Relaxed structures from a DFT study of the aqueous equilibrium [Al(H2O)6]³⁺ + C6H12NO4⁻ ⇌ [Al(C6H13NO4)(OH)(H2O)4]²⁺ + H2O; ligand, in any protonation state: bicinate

They can include metastable forms and fragments. Learned potentials proposed many of the starting structures.

A dissolved species (1 Al, 6 C, 22 H, 1 N and 9 O atoms, charge +2, singlet), relaxed in B3LYP-D4 in a continuum of water:
39
pbc="F F F"
Al 1.8 0.759 1.318
N -1.145 -0.794 -1.267
C -2.541 -0.95 -0.732
C -2.565 -0.965 0.788
O -2.011 0.224 1.347
C -1.099 -0.307 -2.692
C -1.5 1.149 -2.801
O -0.644 1.915 -1.955
C -0.285 -2.003 -1.033
C 0.878 -1.641 -0.119
O 1.065 -0.381 0.019
O 1.546 -2.532 0.422
H -3.131 -0.105 -1.105
H -2.957 -1.88 -1.142
H -1.975 -1.797 1.196
H -3.609 -1.1 1.109
H -0.061 -0.432 -3.028
H -1.754 -0.947 -3.297
H -1.386 1.444 -3.858
H -2.555 1.303 -2.52
H 0.108 -2.365 -1.992
H -0.877 -2.807 -0.583
O 2.775 -0.796 2.02
O 0.339 0.376 2.541
O 3.457 1.046 0.289
O 1.044 2.223 0.653
O 2.642 1.723 2.803
H -0.684 -0.043 -0.717
H -2.563 0.996 1.145
H -0.964 2.829 -1.931
H 2.822 -0.95 2.977
H 2.473 -1.637 1.579
H 0.412 -0.389 3.133
H -0.564 0.326 2.11
H 4.039 0.301 0.066
H 3.381 1.602 -0.504
H 0.497 2.072 -0.133
H 3.495 2.155 2.627
H 2.093 2.377 3.268

A dissolved species (1 Al, 6 C, 20 H, 1 N and 8 O atoms, charge +2, singlet), relaxed in B3LYP-D4 in a continuum of water:
36
pbc="F F F"
Al -0.174 0.993 2.208
N 0.076 -0.861 -1.171
C 1.419 -1.24 -1.744
C 2.48 -1.384 -0.666
O 2.713 -0.161 0.032
C -0.801 -0.205 -2.209
C -2.089 0.384 -1.665
O -1.871 1.551 -0.852
C -0.598 -1.992 -0.447
C -0.922 -1.643 1.003
O -0.287 -0.614 1.452
O -1.683 -2.351 1.648
H 1.292 -2.177 -2.302
H 1.701 -0.444 -2.445
H 3.403 -1.735 -1.151
H 2.195 -2.124 0.095
H -1.036 -0.975 -2.956
H -0.194 0.578 -2.681
H -2.653 -0.343 -1.065
H -2.71 0.656 -2.529
H -1.508 -2.285 -0.982
H 0.073 -2.861 -0.435
O -0.384 1.532 3.842
O 1.718 0.664 2.335
O 0.149 2.191 0.778
O -2.069 1.273 1.862
H 0.277 -0.148 -0.451
H 3.093 0.506 -0.561
H -2.212 2.337 -1.306
H 0.381 1.52 4.431
H 2.304 1.32 2.748
H 2.158 0.337 1.495
H 1.054 2.285 0.436
H -0.463 2.068 0
H -2.313 1.364 0.908
H -2.519 1.985 2.345

A dissolved species (1 Al, 6 C, 16 H, 1 N and 6 O atoms, charge +2, singlet), relaxed in B3LYP-D4 in a continuum of water:
30
pbc="F F F"
Al 0.311 0.877 0.544
N -0.278 -0.78 -0.496
C -1.728 -0.963 -0.197
C -2.419 0.386 -0.289
O -1.568 1.323 0.433
C 0.568 -1.906 -0.001
C 2.005 -1.426 0.101
O 1.944 -0.134 0.771
C -0.035 -0.493 -1.942
C 0.568 0.891 -2.163
O 0.759 1.594 -1.088
O 0.84 1.279 -3.296
H -1.809 -1.362 0.821
H -2.19 -1.677 -0.894
H -2.519 0.74 -1.324
H -3.406 0.356 0.19
H 0.194 -2.193 0.989
H 0.5 -2.776 -0.671
H 2.608 -2.115 0.705
H 2.474 -1.284 -0.882
H 0.645 -1.24 -2.373
H -0.974 -0.556 -2.509
O 0.894 2.464 1.346
O -0.15 0.181 2.271
H -1.858 2.244 0.319
H 2.81 0.308 0.795
H 0.921 2.643 2.3
H 1.282 3.214 0.865
H -0.916 0.513 2.769
H 0.527 -0.11 2.905

A dissolved species (1 Al, 6 C, 18 H, 1 N and 7 O atoms, charge +2, singlet), relaxed in B3LYP-D4 in a continuum of water:
33
pbc="F F F"
Al 0.538 -1.16 0.218
N -0.474 0.698 0.366
C -1.505 1.126 -0.653
C -1.075 1.448 -2.07
O -0.783 0.252 -2.814
C 0.608 1.728 0.477
C 1.755 1.196 1.311
O 2.1 -0.119 0.795
C -1.216 0.585 1.663
C -0.679 -0.51 2.569
O 0.089 -1.377 1.984
O -1.008 -0.569 3.75
H -1.98 2.039 -0.259
H -2.268 0.338 -0.682
H -0.216 2.134 -2.111
H -1.932 1.954 -2.542
H 0.207 2.659 0.906
H 0.981 1.938 -0.532
H 2.632 1.848 1.241
H 1.498 1.062 2.37
H -2.257 0.304 1.45
H -1.233 1.548 2.191
O 1.614 -2.748 0.3
O -1.069 -2.058 -0.325
O 1.038 -0.944 -1.566
H -0.622 0.483 -3.743
H 2.82 -0.053 0.144
H 1.691 -3.216 1.149
H 1.548 -3.425 -0.396
H -1.194 -2.398 -1.227
H -1.539 -2.648 0.288
H 0.367 -0.511 -2.208
H 1.566 -1.603 -2.044

A dissolved species with 12 outer waters (1 Al, 6 C, 46 H, 1 N and 21 O atoms, charge +2, singlet), relaxed in B3LYP-D4 in a continuum of water:
75
pbc="F F F"
Al 1.274 0.326 0.655
N -1.995 -1.277 -1.602
C -3.371 -1.216 -1.006
C -3.315 -1.032 0.505
O -2.513 0.075 0.882
C -1.965 -0.995 -3.08
C -2.19 0.479 -3.358
O -1.23 1.227 -2.621
C -1.229 -2.509 -1.228
C 0.068 -2.118 -0.532
O 0.321 -0.874 -0.517
O 0.771 -3.007 -0.013
H -3.884 -0.365 -1.468
H -3.902 -2.139 -1.276
H -2.886 -1.915 1
H -4.351 -0.919 0.864
H -0.971 -1.293 -3.433
H -2.724 -1.619 -3.569
H -2.073 0.635 -4.444
H -3.206 0.797 -3.08
H -1.008 -3.098 -2.126
H -1.824 -3.133 -0.551
O 2.301 -1.207 1.261
O -0.091 -0.014 1.988
O 2.624 0.542 -0.722
O 0.323 1.747 0.022
O 2.247 1.425 1.859
H -1.448 -0.502 -1.176
H -2.871 0.939 0.548
H -1.532 2.165 -2.509
H 2.493 -1.378 2.222
H 1.922 -2.042 0.886
H -0.038 -0.754 2.649
H -1.015 -0.003 1.616
H 3.153 -0.279 -0.934
H 2.215 0.803 -1.59
H -0.328 1.483 -0.646
H 3.058 1.087 2.337
H 1.723 1.935 2.546
O 0.688 4.128 -1.134
H 0.696 3.23 -0.698
H 1.316 4.061 -1.868
O -0.487 -4.138 2.23
H -0.068 -4.971 2.494
H -0.037 -3.876 1.399
O -1.876 3.743 -2.002
H -0.962 4.018 -1.728
H -2.176 4.396 -2.652
O 1.396 0.915 -3.093
H 0.423 1.076 -2.974
H 1.699 1.545 -3.763
O -0.992 3.301 1.718
H -0.486 2.711 1.077
H -0.804 4.206 1.426
O 0.025 -1.999 3.795
H -0.192 -2.834 3.3
H -0.607 -1.939 4.527
O 1.871 -1.789 -3.408
H 2.128 -1.991 -4.32
H 1.673 -0.823 -3.401
O -3.24 2.597 0.224
H -2.575 2.925 0.871
H -2.902 2.95 -0.625
O 3.863 -1.684 -1.543
H 3.186 -1.848 -2.248
H 3.74 -2.4 -0.901
O 2.709 -1.705 3.873
H 1.742 -1.846 4.034
H 3.138 -2.555 4.054
O 0.865 2.814 3.645
H 0.092 3.033 3.065
H 0.511 2.24 4.341
O 4.252 0.553 3.361
H 5.049 0.251 2.898
H 3.808 -0.266 3.671

A dissolved species with 12 outer waters (1 Al, 6 C, 40 H, 1 N and 18 O atoms, charge +2, singlet), relaxed in B3LYP-D4 in a continuum of water:
66
pbc="F F F"
Al -0.007 -0.622 -0.456
N -0.341 -2.224 -1.722
C -1.797 -2.51 -1.596
C -2.55 -1.19 -1.658
O -1.859 -0.269 -0.792
C 0.537 -3.311 -1.208
C 1.905 -2.718 -0.899
O 1.677 -1.481 -0.196
C 0.022 -1.811 -3.104
C 0.408 -0.341 -3.176
O 0.514 0.263 -2.043
O 0.605 0.2 -4.269
H -1.959 -2.992 -0.625
H -2.139 -3.19 -2.39
H -2.568 -0.775 -2.678
H -3.584 -1.32 -1.31
H 0.08 -3.701 -0.291
H 0.625 -4.132 -1.936
H 2.486 -3.402 -0.265
H 2.478 -2.506 -1.815
H 0.877 -2.397 -3.47
H -0.809 -1.996 -3.799
O 0.396 0.919 0.517
O -0.597 -1.544 1.087
H -2.231 0.687 -0.846
H 2.538 -0.958 -0.018
H 0.944 0.85 1.366
H 0.732 1.707 -0.011
H -1.44 -1.251 1.534
H 0.052 -1.758 1.812
O -1.077 3.797 -2.116
H -0.864 3.473 -3.032
H -1.351 4.721 -2.216
O -2.673 -0.681 2.51
H -2.284 -0.855 3.403
H -3.53 -1.132 2.487
O 1.251 2.749 -1.153
H 0.487 3.328 -1.385
H 1.179 2.008 -1.792
O -2.78 2.107 -0.773
H -2.191 2.738 -1.256
H -2.618 2.271 0.182
O -0.339 1.661 4.3
H -0.658 0.778 4.591
H -0.941 1.899 3.562
O 1.674 0.753 2.778
H 2.508 1.239 2.864
H 1.023 1.173 3.41
O 3.852 -0.214 0.254
H 4.169 -0.412 1.149
H 3.792 0.777 0.208
O -0.368 2.789 -4.534
H 0.052 1.904 -4.421
H 0.313 3.337 -4.953
O -1.123 -0.996 4.727
H -1.317 -1.459 5.555
H -0.345 -1.45 4.327
O 1.006 -1.847 3.178
H 1.681 -2.533 3.289
H 1.481 -0.984 3.099
O 3.731 2.489 0.032
H 3.76 2.961 0.879
H 2.861 2.722 -0.362
O -1.907 1.932 1.917
H -1.105 1.655 1.43
H -2.346 1.075 2.116
